Relaxed surfaces of Ti4O5 (I4/m)

Miller indices refer to the conventional cell with roughly a = 6.6 Å, c = 4.2 Å. A slab's termination, or an adsorbate's site, needn't be the most stable one. Unless it was free, the lattice is the bulk crystal's, which may come from another functional.

A (130) slab with H2O added as an adsorbate (2 H, 41 O and 32 Ti atoms), relaxed in r2SCAN+U with the first 18 atoms held:
75
Lattice="8.457 0 0 2.1142 10.5481 0 0 0 21.2789" pbc="T T F"
O 4.226 10.5 6.015
O 8.455 10.501 6.016
O 4.221 2.159 6.067
O 8.45 2.158 6.08
Ti 8.449 4.449 6.134
Ti 4.221 4.45 6.134
O 4.222 6.431 6.149
O 8.45 6.429 6.149
O 2.107 4.052 6.246
O 6.335 4.051 6.243
O 2.11 8.6 6.176
O 6.339 8.6 6.187
Ti 4.224 8.344 6.293
Ti 8.458 8.344 6.293
Ti 2.108 1.985 6.376
Ti 6.333 1.985 6.381
Ti 4.228 0.067 6.47
Ti 8.455 0.062 6.473
O 4.227 4.149 8.228
O 8.456 4.152 8.229
Ti 4.221 6.327 8.191
Ti 8.45 6.327 8.188
Ti 2.11 8.535 8.245
Ti 6.339 8.533 8.248
Ti 4.225 2.061 8.296
Ti 8.455 2.066 8.303
O 2.111 2.207 8.305
O 6.339 2.207 8.307
Ti 2.116 4.373 8.251
Ti 6.342 4.373 8.252
O 2.109 6.454 8.388
O 6.336 6.454 8.387
O 4.225 8.442 8.388
O 8.454 8.442 8.389
O 6.34 10.532 8.464
O 10.566 10.538 8.462
O 2.109 4.31 10.312
O 6.342 4.303 10.316
O 4.224 6.402 10.402
O 8.452 6.403 10.394
O 2.11 8.392 10.4
O 6.342 8.391 10.401
O 6.337 0.143 10.548
O 2.108 0.153 10.539
O 4.225 2.088 10.466
O 8.454 2.092 10.472
Ti 2.11 2.236 10.472
Ti 6.339 2.226 10.47
Ti 2.115 6.308 10.543
Ti 6.335 6.306 10.544
Ti 2.11 10.474 10.522
Ti 6.333 10.472 10.522
Ti 4.228 8.518 10.587
Ti 8.456 8.517 10.594
Ti 2.11 4.24 12.305
Ti 6.335 4.24 12.305
Ti 4.226 2.306 12.393
Ti 8.461 2.314 12.398
O 4.224 0.237 12.534
O 8.458 0.245 12.535
Ti 4.229 6.486 12.542
Ti 8.455 6.498 12.485
O 2.107 6.25 12.616
O 6.346 6.249 12.622
O 4.223 8.424 12.631
O 8.455 8.417 12.637
Ti 4.228 10.4 12.627
Ti 8.458 10.399 12.642
O 2.115 2.143 12.694
O 6.342 2.141 12.69
O 4.222 4.329 12.724
O 8.455 4.344 12.768
O 4.283 6.615 14.803
H 3.53 7.207 14.923
H 5.062 7.183 14.869

A (130) slab with H2O added as an adsorbate (2 H, 41 O and 32 Ti atoms), relaxed in r2SCAN+U with the first 18 atoms held:
75
Lattice="8.457 0 0 2.1142 10.5481 0 0 0 21.2789" pbc="T T F"
O 4.226 10.5 6.015
O 8.455 10.501 6.016
O 4.221 2.159 6.067
O 8.45 2.158 6.08
Ti 8.449 4.449 6.134
Ti 4.221 4.45 6.134
O 4.222 6.431 6.149
O 8.45 6.429 6.149
O 2.107 4.052 6.246
O 6.335 4.051 6.243
O 2.11 8.6 6.176
O 6.339 8.6 6.187
Ti 4.224 8.344 6.293
Ti 8.458 8.344 6.293
Ti 2.108 1.985 6.376
Ti 6.333 1.985 6.381
Ti 4.228 0.067 6.47
Ti 8.455 0.062 6.473
O 4.222 4.161 8.227
O 8.453 4.158 8.228
Ti 2.111 4.377 8.25
Ti 6.338 4.375 8.249
Ti 4.224 6.331 8.18
Ti 8.45 6.333 8.182
Ti 2.109 8.541 8.25
Ti 4.217 2.062 8.289
Ti 8.445 2.076 8.309
O 2.103 2.206 8.302
O 6.33 2.207 8.313
Ti 6.342 8.557 8.253
O 2.111 6.459 8.384
O 6.338 6.457 8.382
O 4.224 8.445 8.414
O 8.457 8.445 8.396
O 6.338 10.546 8.444
O 10.564 10.545 8.466
O 2.101 4.299 10.314
O 6.346 4.305 10.303
O 4.231 6.396 10.385
O 8.462 6.41 10.382
O 2.126 8.408 10.416
O 6.354 8.374 10.413
O 4.209 2.103 10.467
O 8.436 2.103 10.476
Ti 2.101 2.216 10.461
Ti 6.316 2.219 10.486
Ti 2.11 6.318 10.535
Ti 6.354 6.314 10.527
Ti 6.301 10.463 10.546
Ti 10.535 10.486 10.52
O 2.057 0.144 10.62
O 6.346 0.143 10.603
Ti 4.253 8.528 10.566
Ti 8.465 8.521 10.613
Ti 6.363 4.24 12.295
Ti 2.08 4.263 12.29
Ti 4.266 2.316 12.395
Ti 8.463 2.326 12.401
O 0.072 0.263 12.526
Ti 4.209 6.368 12.454
Ti 8.45 6.528 12.494
O 4.218 0.305 12.616
O 6.332 6.248 12.594
O 2.106 6.254 12.622
O 8.454 8.446 12.631
O 2.122 2.179 12.685
O 6.367 2.157 12.718
O 4.224 4.352 12.735
O 4.233 8.387 12.709
Ti 8.496 10.432 12.719
Ti 2.16 0.046 12.766
O 8.448 4.35 12.753
H 4.367 8.648 13.665
O 4.307 10.004 14.639
H 4.822 10.355 15.367

A (130) slab with H2O added as an adsorbate (2 H, 41 O and 32 Ti atoms), relaxed in r2SCAN+U with the first 18 atoms held:
75
Lattice="8.457 0 0 2.1142 10.5481 0 0 0 21.2789" pbc="T T F"
O 4.226 10.5 6.015
O 8.455 10.501 6.016
O 4.221 2.159 6.067
O 8.45 2.158 6.08
Ti 8.449 4.449 6.134
Ti 4.221 4.45 6.134
O 4.222 6.431 6.149
O 8.45 6.429 6.149
O 2.107 4.052 6.246
O 6.335 4.051 6.243
O 2.11 8.6 6.176
O 6.339 8.6 6.187
Ti 4.224 8.344 6.293
Ti 8.458 8.344 6.293
Ti 2.108 1.985 6.376
Ti 6.333 1.985 6.381
Ti 4.228 0.067 6.47
Ti 8.455 0.062 6.473
O 4.228 4.15 8.228
O 8.457 4.155 8.23
Ti 6.343 4.373 8.25
Ti 4.222 6.328 8.183
Ti 8.451 6.329 8.185
Ti 2.112 8.538 8.246
Ti 6.34 8.539 8.248
Ti 4.226 2.059 8.297
Ti 8.454 2.07 8.304
O 2.111 2.205 8.302
O 6.338 2.209 8.31
Ti 2.117 4.373 8.253
O 2.109 6.454 8.384
O 6.339 6.456 8.384
O 4.226 8.441 8.392
O 8.455 8.442 8.392
O 6.341 10.533 8.469
O 10.563 10.541 8.462
O 2.113 4.299 10.318
O 6.342 4.309 10.312
O 4.228 6.405 10.384
O 8.456 6.405 10.392
O 2.117 8.395 10.401
O 6.343 8.39 10.402
O 2.1 0.134 10.534
O 4.223 2.088 10.471
O 8.451 2.095 10.474
Ti 2.108 2.221 10.465
Ti 6.336 2.23 10.48
Ti 2.113 6.309 10.537
Ti 6.343 6.308 10.534
Ti 2.107 10.476 10.525
Ti 6.322 10.471 10.539
O 6.334 0.147 10.564
Ti 4.231 8.516 10.601
Ti 8.46 8.518 10.599
Ti 2.108 4.248 12.301
Ti 6.344 4.239 12.305
Ti 4.25 2.317 12.398
Ti 8.469 2.316 12.402
O 8.476 0.253 12.529
Ti 4.219 6.481 12.475
Ti 8.462 6.505 12.489
O 4.242 0.257 12.555
O 2.113 6.248 12.62
O 6.342 6.247 12.604
O 4.232 8.415 12.635
O 8.458 8.422 12.636
O 6.358 2.148 12.707
O 2.128 2.152 12.683
Ti 4.249 10.441 12.657
Ti 8.486 10.404 12.661
O 4.228 4.344 12.759
O 8.457 4.345 12.762
H 4.421 8.97 14.467
O 4.445 9.866 14.861
H 5.361 9.994 15.127

A (130) slab with H2O added as an adsorbate (2 H, 41 O and 32 Ti atoms, net moment 2 μB), relaxed in r2SCAN+U with the first 18 atoms held:
75
Lattice="8.457 0 0 2.1142 10.5481 0 0 0 21.2789" pbc="T T F"
O 4.226 10.5 6.015
O 8.455 10.501 6.016
O 4.221 2.159 6.067
O 8.45 2.158 6.08
Ti 8.449 4.449 6.134
Ti 4.221 4.45 6.134
O 4.222 6.431 6.149
O 8.45 6.429 6.149
O 2.107 4.052 6.246
O 6.335 4.051 6.243
O 2.11 8.6 6.176
O 6.339 8.6 6.187
Ti 4.224 8.344 6.293
Ti 8.458 8.344 6.293
Ti 2.108 1.985 6.376
Ti 6.333 1.985 6.381
Ti 4.228 0.067 6.47
Ti 8.455 0.062 6.473
O 4.226 4.163 8.23
O 8.455 4.163 8.235
Ti 4.22 6.325 8.175
Ti 8.448 6.332 8.186
Ti 2.096 8.538 8.246
Ti 6.351 8.541 8.247
Ti 4.226 2.07 8.281
Ti 8.455 2.083 8.313
O 2.114 2.212 8.312
O 6.337 2.213 8.311
Ti 2.114 4.369 8.262
Ti 6.341 4.37 8.264
O 2.111 6.453 8.391
O 6.332 6.46 8.395
O 4.224 8.441 8.405
O 8.453 8.447 8.391
O 8.455 0.001 8.451
O 6.338 10.541 8.459
O 2.111 4.303 10.331
O 6.337 4.322 10.329
O 4.23 2.077 10.419
O 8.451 6.421 10.398
O 4.22 6.475 10.437
O 2.105 8.409 10.393
O 6.337 8.417 10.396
O 2.109 0.103 10.533
O 6.342 0.158 10.527
O 8.455 2.094 10.465
Ti 2.144 2.218 10.499
Ti 6.306 2.252 10.486
Ti 4.22 8.574 10.504
Ti 6.367 10.505 10.517
Ti 10.541 10.496 10.504
Ti 2.099 6.305 10.551
Ti 6.346 6.318 10.558
Ti 8.451 8.534 10.6
Ti 2.097 4.238 12.316
Ti 6.345 4.255 12.31
Ti 8.442 2.325 12.386
Ti 4.227 2.359 12.425
O 4.216 8.394 12.426
O 8.438 0.24 12.516
O 4.227 0.268 12.525
Ti 8.448 6.512 12.491
O 2.095 6.256 12.632
Ti 4.217 6.4 12.555
O 8.447 8.439 12.642
Ti 8.448 10.426 12.62
O 2.065 2.14 12.727
O 6.381 2.16 12.691
O 4.221 4.375 12.73
O 6.346 6.271 12.652
Ti 4.222 10.489 12.651
O 8.446 4.36 12.763
O 4.242 6.785 14.752
H 5.091 7.241 14.816
H 3.572 7.481 14.776

A (130) slab with NH3 added as an adsorbate (3 H, 1 N, 40 O and 32 Ti atoms), relaxed in r2SCAN+U with the first 18 atoms held:
76
Lattice="8.457 0 0 2.1142 10.5481 0 0 0 21.2789" pbc="T T F"
O 4.226 10.5 6.015
O 8.455 10.501 6.016
O 4.221 2.159 6.067
O 8.45 2.158 6.08
Ti 8.449 4.449 6.134
Ti 4.221 4.45 6.134
O 4.222 6.431 6.149
O 8.45 6.429 6.149
O 2.107 4.052 6.246
O 6.335 4.051 6.243
O 2.11 8.6 6.176
O 6.339 8.6 6.187
Ti 4.224 8.344 6.293
Ti 8.458 8.344 6.293
Ti 2.108 1.985 6.376
Ti 6.333 1.985 6.381
Ti 4.228 0.067 6.47
Ti 8.455 0.062 6.473
O 4.23 4.147 8.227
O 8.458 4.152 8.229
Ti 4.223 6.326 8.193
Ti 8.452 6.327 8.188
Ti 2.112 8.534 8.245
Ti 6.341 8.532 8.247
Ti 4.228 2.059 8.296
Ti 8.457 2.066 8.303
O 2.113 2.208 8.305
O 6.341 2.208 8.309
Ti 2.119 4.372 8.251
Ti 6.344 4.372 8.25
O 2.111 6.453 8.388
O 6.338 6.454 8.386
O 4.227 8.442 8.386
O 8.456 8.441 8.389
O 6.342 10.53 8.466
O 10.568 10.536 8.464
O 2.115 4.309 10.313
O 6.341 4.309 10.31
O 4.228 6.403 10.403
O 8.456 6.4 10.395
O 2.115 8.389 10.399
O 6.346 8.388 10.4
O 2.11 0.15 10.54
O 4.227 2.085 10.465
O 8.457 2.09 10.47
Ti 2.113 2.233 10.472
Ti 6.342 2.233 10.478
Ti 2.12 6.308 10.544
Ti 6.333 6.307 10.543
Ti 2.109 10.472 10.523
Ti 6.337 10.47 10.523
O 6.339 0.147 10.553
Ti 4.231 8.516 10.588
Ti 8.461 8.515 10.596
Ti 2.115 4.226 12.303
Ti 6.336 4.226 12.303
Ti 4.239 2.301 12.393
Ti 8.461 2.309 12.397
O 4.235 0.233 12.535
O 8.459 0.242 12.536
Ti 8.455 6.492 12.482
O 2.105 6.235 12.612
O 6.35 6.235 12.609
Ti 4.227 6.515 12.573
O 4.226 8.439 12.628
O 8.463 8.408 12.645
Ti 4.234 10.409 12.63
Ti 8.464 10.388 12.643
O 2.12 2.139 12.703
O 6.349 2.133 12.706
O 4.227 4.315 12.773
O 8.455 4.339 12.775
N 4.197 6.605 14.828
H 3.375 7.137 15.088
H 5.02 7.099 15.152
H 4.157 5.704 15.289

A (130) slab with NH3 added as an adsorbate (3 H, 1 N, 40 O and 32 Ti atoms), relaxed in r2SCAN+U with the first 18 atoms held:
76
Lattice="8.457 0 0 2.1142 10.5481 0 0 0 21.2789" pbc="T T F"
O 4.226 10.5 6.015
O 8.455 10.501 6.016
O 4.221 2.159 6.067
O 8.45 2.158 6.08
Ti 8.449 4.449 6.134
Ti 4.221 4.45 6.134
O 4.222 6.431 6.149
O 8.45 6.429 6.149
O 2.107 4.052 6.246
O 6.335 4.051 6.243
O 2.11 8.6 6.176
O 6.339 8.6 6.187
Ti 4.224 8.344 6.293
Ti 8.458 8.344 6.293
Ti 2.108 1.985 6.376
Ti 6.333 1.985 6.381
Ti 4.228 0.067 6.47
Ti 8.455 0.062 6.473
O 4.225 4.151 8.229
O 8.455 4.156 8.23
Ti 6.34 4.373 8.248
Ti 4.222 6.327 8.185
Ti 8.451 6.328 8.184
Ti 2.111 8.534 8.243
Ti 6.34 8.541 8.247
Ti 4.223 2.06 8.316
Ti 8.453 2.072 8.307
O 2.11 2.203 8.3
O 6.335 2.209 8.309
Ti 2.115 4.371 8.256
O 2.108 6.454 8.38
O 6.338 6.456 8.385
O 4.226 8.444 8.387
O 8.455 8.443 8.39
O 6.341 10.536 8.468
O 10.565 10.541 8.459
O 2.11 4.295 10.321
O 6.339 4.31 10.31
O 4.226 6.402 10.388
O 8.454 6.401 10.391
O 2.114 8.401 10.394
O 6.342 8.394 10.399
O 2.107 0.143 10.545
O 4.22 2.079 10.51
O 8.445 2.095 10.468
Ti 2.115 2.223 10.468
Ti 6.319 2.237 10.486
Ti 2.112 6.312 10.536
Ti 6.342 6.31 10.535
Ti 2.105 10.482 10.511
Ti 6.335 10.488 10.538
O 6.337 0.152 10.568
Ti 4.229 8.517 10.578
Ti 8.458 8.516 10.584
Ti 6.336 4.247 12.299
Ti 2.111 4.253 12.293
Ti 8.465 2.308 12.389
O 4.231 0.205 12.52
O 8.462 0.233 12.516
Ti 4.248 2.304 12.525
Ti 4.219 6.498 12.475
Ti 8.466 6.489 12.481
O 2.116 6.243 12.63
O 6.341 6.256 12.603
O 4.221 8.42 12.624
O 8.474 8.409 12.634
Ti 4.225 10.38 12.644
O 2.106 2.149 12.672
O 6.371 2.145 12.688
O 4.229 4.37 12.736
Ti 8.476 10.366 12.674
O 8.455 4.344 12.768
N 4.23 2.09 14.802
H 4.605 1.167 14.998
H 3.278 2.121 15.15
H 4.78 2.769 15.315

A (130) slab with NH3 added as an adsorbate (3 H, 1 N, 40 O and 32 Ti atoms), relaxed in r2SCAN+U with the first 18 atoms held:
76
Lattice="8.457 0 0 2.1142 10.5481 0 0 0 21.2789" pbc="T T F"
O 4.226 10.5 6.015
O 8.455 10.501 6.016
O 4.221 2.159 6.067
O 8.45 2.158 6.08
Ti 8.449 4.449 6.134
Ti 4.221 4.45 6.134
O 4.222 6.431 6.149
O 8.45 6.429 6.149
O 2.107 4.052 6.246
O 6.335 4.051 6.243
O 2.11 8.6 6.176
O 6.339 8.6 6.187
Ti 4.224 8.344 6.293
Ti 8.458 8.344 6.293
Ti 2.108 1.985 6.376
Ti 6.333 1.985 6.381
Ti 4.228 0.067 6.47
Ti 8.455 0.062 6.473
O 4.227 4.149 8.227
O 8.457 4.154 8.229
Ti 4.222 6.327 8.183
Ti 8.452 6.329 8.185
Ti 2.111 8.538 8.245
Ti 6.341 8.539 8.248
Ti 4.225 2.058 8.296
Ti 8.454 2.068 8.304
O 2.11 2.205 8.304
O 6.338 2.208 8.31
Ti 2.117 4.373 8.252
Ti 6.343 4.374 8.253
O 2.109 6.454 8.385
O 6.339 6.456 8.386
O 4.227 8.442 8.388
O 8.455 8.441 8.393
O 6.343 10.533 8.469
O 10.563 10.54 8.465
O 2.113 4.3 10.318
O 6.34 4.309 10.311
O 4.228 6.405 10.378
O 8.455 6.404 10.392
O 2.117 8.395 10.399
O 6.345 8.39 10.401
O 2.099 0.13 10.54
O 4.221 2.087 10.47
O 8.451 2.093 10.473
Ti 2.108 2.22 10.471
Ti 6.335 2.228 10.479
Ti 2.115 6.309 10.538
Ti 6.341 6.31 10.536
Ti 2.108 10.474 10.53
Ti 6.315 10.47 10.539
O 6.335 0.148 10.564
Ti 4.233 8.516 10.596
Ti 8.462 8.518 10.598
Ti 2.114 4.247 12.302
Ti 6.34 4.242 12.307
Ti 4.249 2.317 12.397
Ti 8.467 2.318 12.398
O 8.478 0.253 12.54
Ti 4.226 6.504 12.475
Ti 8.46 6.503 12.486
O 4.239 0.256 12.553
O 2.114 6.248 12.622
O 6.344 6.248 12.608
O 4.235 8.423 12.61
O 8.462 8.423 12.642
O 2.126 2.155 12.698
O 6.356 2.154 12.705
Ti 4.251 10.433 12.672
Ti 8.475 10.402 12.661
O 4.229 4.341 12.772
O 8.457 4.346 12.771
N 4.25 10.096 14.934
H 5.001 9.427 15.066
H 3.384 9.608 15.136
H 2.247 0.29 15.614

A (130) slab with NH3 added as an adsorbate (3 H, 1 N, 40 O and 32 Ti atoms), relaxed in r2SCAN+U with the first 18 atoms held:
76
Lattice="8.457 0 0 2.1142 10.5481 0 0 0 21.2789" pbc="T T F"
O 4.226 10.5 6.015
O 8.455 10.501 6.016
O 4.221 2.159 6.067
O 8.45 2.158 6.08
Ti 8.449 4.449 6.134
Ti 4.221 4.45 6.134
O 4.222 6.431 6.149
O 8.45 6.429 6.149
O 2.107 4.052 6.246
O 6.335 4.051 6.243
O 2.11 8.6 6.176
O 6.339 8.6 6.187
Ti 4.224 8.344 6.293
Ti 8.458 8.344 6.293
Ti 2.108 1.985 6.376
Ti 6.333 1.985 6.381
Ti 4.228 0.067 6.47
Ti 8.455 0.062 6.473
O 4.228 4.149 8.228
O 8.457 4.155 8.23
Ti 4.223 6.327 8.183
Ti 8.451 6.329 8.185
Ti 2.112 8.538 8.245
Ti 6.341 8.539 8.248
Ti 4.225 2.058 8.296
Ti 8.453 2.069 8.304
O 2.11 2.205 8.304
O 6.337 2.208 8.309
Ti 2.117 4.373 8.253
Ti 6.342 4.373 8.25
O 2.109 6.454 8.384
O 6.339 6.455 8.384
O 4.227 8.442 8.387
O 8.456 8.441 8.394
O 6.342 10.533 8.469
O 10.562 10.54 8.464
O 2.114 4.301 10.318
O 6.341 4.307 10.312
O 4.228 6.405 10.379
O 8.456 6.404 10.393
O 2.117 8.396 10.4
O 6.346 8.39 10.401
O 2.096 0.13 10.537
O 4.22 2.087 10.47
O 8.45 2.094 10.473
Ti 2.107 2.221 10.47
Ti 6.334 2.226 10.478
Ti 2.115 6.309 10.537
Ti 6.342 6.309 10.535
Ti 2.105 10.475 10.528
Ti 6.311 10.47 10.541
O 6.334 0.147 10.573
Ti 4.234 8.516 10.595
Ti 8.462 8.518 10.599
Ti 2.113 4.249 12.301
Ti 6.34 4.242 12.303
Ti 4.25 2.317 12.397
Ti 8.47 2.317 12.397
O 8.482 0.252 12.538
Ti 4.227 6.504 12.475
Ti 8.461 6.502 12.487
O 4.241 0.257 12.558
O 2.115 6.249 12.622
O 6.344 6.247 12.611
O 4.234 8.423 12.608
O 8.462 8.423 12.644
O 2.127 2.157 12.697
O 6.358 2.153 12.706
Ti 4.256 10.433 12.667
Ti 8.477 10.4 12.672
O 4.229 4.342 12.77
O 8.457 4.345 12.771
N 4.223 10.097 14.928
H 5 9.466 15.095
H 3.376 9.566 15.097
H 2.155 0.296 15.61

A (130) slab with NH3 added as an adsorbate (3 H, 1 N, 40 O and 32 Ti atoms), relaxed in r2SCAN+U with the first 18 atoms held:
76
Lattice="8.457 0 0 2.1142 10.5481 0 0 0 21.2789" pbc="T T F"
O 4.226 10.5 6.015
O 8.455 10.501 6.016
O 4.221 2.159 6.067
O 8.45 2.158 6.08
Ti 8.449 4.449 6.134
Ti 4.221 4.45 6.134
O 4.222 6.431 6.149
O 8.45 6.429 6.149
O 2.107 4.052 6.246
O 6.335 4.051 6.243
O 2.11 8.6 6.176
O 6.339 8.6 6.187
Ti 4.224 8.344 6.293
Ti 8.458 8.344 6.293
Ti 2.108 1.985 6.376
Ti 6.333 1.985 6.381
Ti 4.228 0.067 6.47
Ti 8.455 0.062 6.473
O 4.227 4.153 8.23
O 8.456 4.155 8.23
Ti 4.222 6.328 8.184
Ti 8.45 6.328 8.185
Ti 2.11 8.534 8.243
Ti 6.339 8.54 8.247
Ti 4.225 2.063 8.318
Ti 8.454 2.072 8.308
O 2.112 2.203 8.3
O 6.337 2.206 8.305
Ti 2.116 4.371 8.254
Ti 6.342 4.373 8.252
O 2.109 6.454 8.38
O 6.337 6.457 8.381
O 4.225 8.445 8.387
O 8.454 8.444 8.39
O 6.341 10.537 8.469
O 10.567 10.541 8.46
O 2.111 4.299 10.317
O 6.339 4.303 10.313
O 4.225 6.402 10.387
O 8.453 6.399 10.391
O 2.112 8.399 10.395
O 6.342 8.399 10.398
O 4.225 2.082 10.511
O 8.452 2.094 10.47
Ti 2.121 2.225 10.47
Ti 6.325 2.229 10.478
Ti 2.112 6.31 10.535
Ti 6.34 6.311 10.534
Ti 2.109 10.482 10.512
Ti 6.336 10.49 10.537
O 2.109 0.146 10.559
O 6.339 0.146 10.569
Ti 4.228 8.517 10.577
Ti 8.456 8.513 10.58
Ti 2.108 4.256 12.292
Ti 6.338 4.254 12.294
Ti 8.459 2.308 12.39
O 4.227 0.208 12.515
O 8.458 0.233 12.511
Ti 4.236 2.304 12.525
Ti 4.222 6.494 12.474
Ti 8.458 6.492 12.482
O 2.11 6.251 12.624
O 6.343 6.254 12.614
O 4.218 8.417 12.627
O 8.466 8.416 12.629
O 6.361 2.149 12.676
O 2.101 2.153 12.668
O 4.225 4.373 12.739
Ti 4.22 10.371 12.668
Ti 8.468 10.37 12.679
O 8.454 4.344 12.765
N 4.224 2.115 14.793
H 3.393 1.6 15.069
H 5.036 1.579 15.082
H 4.231 3.001 15.284

A (130) slab (40 O and 32 Ti atoms), relaxed in r2SCAN+U with the first 18 atoms held:
72
Lattice="8.457 0 0 2.1142 10.5481 0 0 0 21.2789" pbc="T T F"
O 4.226 10.5 6.015
O 8.455 10.501 6.016
O 4.221 2.159 6.067
O 8.45 2.158 6.08
Ti 8.449 4.449 6.134
Ti 4.221 4.45 6.134
O 4.222 6.431 6.149
O 8.45 6.429 6.149
O 2.107 4.052 6.246
O 6.335 4.051 6.243
O 2.11 8.6 6.176
O 6.339 8.6 6.187
Ti 4.224 8.344 6.293
Ti 8.458 8.344 6.293
Ti 2.108 1.985 6.376
Ti 6.333 1.985 6.381
Ti 4.228 0.067 6.47
Ti 8.455 0.062 6.473
O 4.227 4.149 8.228
O 8.456 4.153 8.23
Ti 4.221 6.326 8.186
Ti 8.451 6.327 8.186
Ti 2.111 8.536 8.245
Ti 6.34 8.535 8.247
Ti 4.225 2.06 8.298
Ti 8.454 2.067 8.305
O 2.111 2.205 8.304
O 6.338 2.208 8.309
Ti 2.116 4.371 8.253
Ti 6.343 4.372 8.251
O 2.109 6.453 8.383
O 6.337 6.454 8.383
O 4.226 8.441 8.389
O 8.454 8.442 8.388
O 6.339 10.533 8.468
O 10.568 10.539 8.464
O 2.112 4.304 10.317
O 6.339 4.31 10.313
O 4.225 6.404 10.393
O 8.454 6.403 10.393
O 2.114 8.392 10.397
O 6.343 8.391 10.398
O 2.107 0.142 10.548
O 4.224 2.089 10.471
O 8.451 2.091 10.474
Ti 2.108 2.227 10.473
Ti 6.336 2.234 10.479
Ti 2.112 6.307 10.537
Ti 6.34 6.307 10.536
Ti 2.103 10.474 10.527
Ti 6.334 10.473 10.529
O 6.336 0.145 10.551
Ti 4.229 8.517 10.594
Ti 8.459 8.517 10.595
Ti 2.11 4.238 12.307
Ti 6.337 4.235 12.309
Ti 4.239 2.311 12.401
Ti 8.464 2.311 12.403
O 4.235 0.245 12.536
O 8.462 0.244 12.535
Ti 4.225 6.504 12.49
Ti 8.458 6.501 12.49
O 2.113 6.244 12.609
O 6.341 6.244 12.601
O 4.23 8.419 12.627
O 8.458 8.416 12.629
Ti 4.236 10.401 12.644
Ti 8.465 10.397 12.647
O 2.121 2.14 12.696
O 6.35 2.139 12.704
O 4.226 4.34 12.765
O 8.455 4.341 12.765
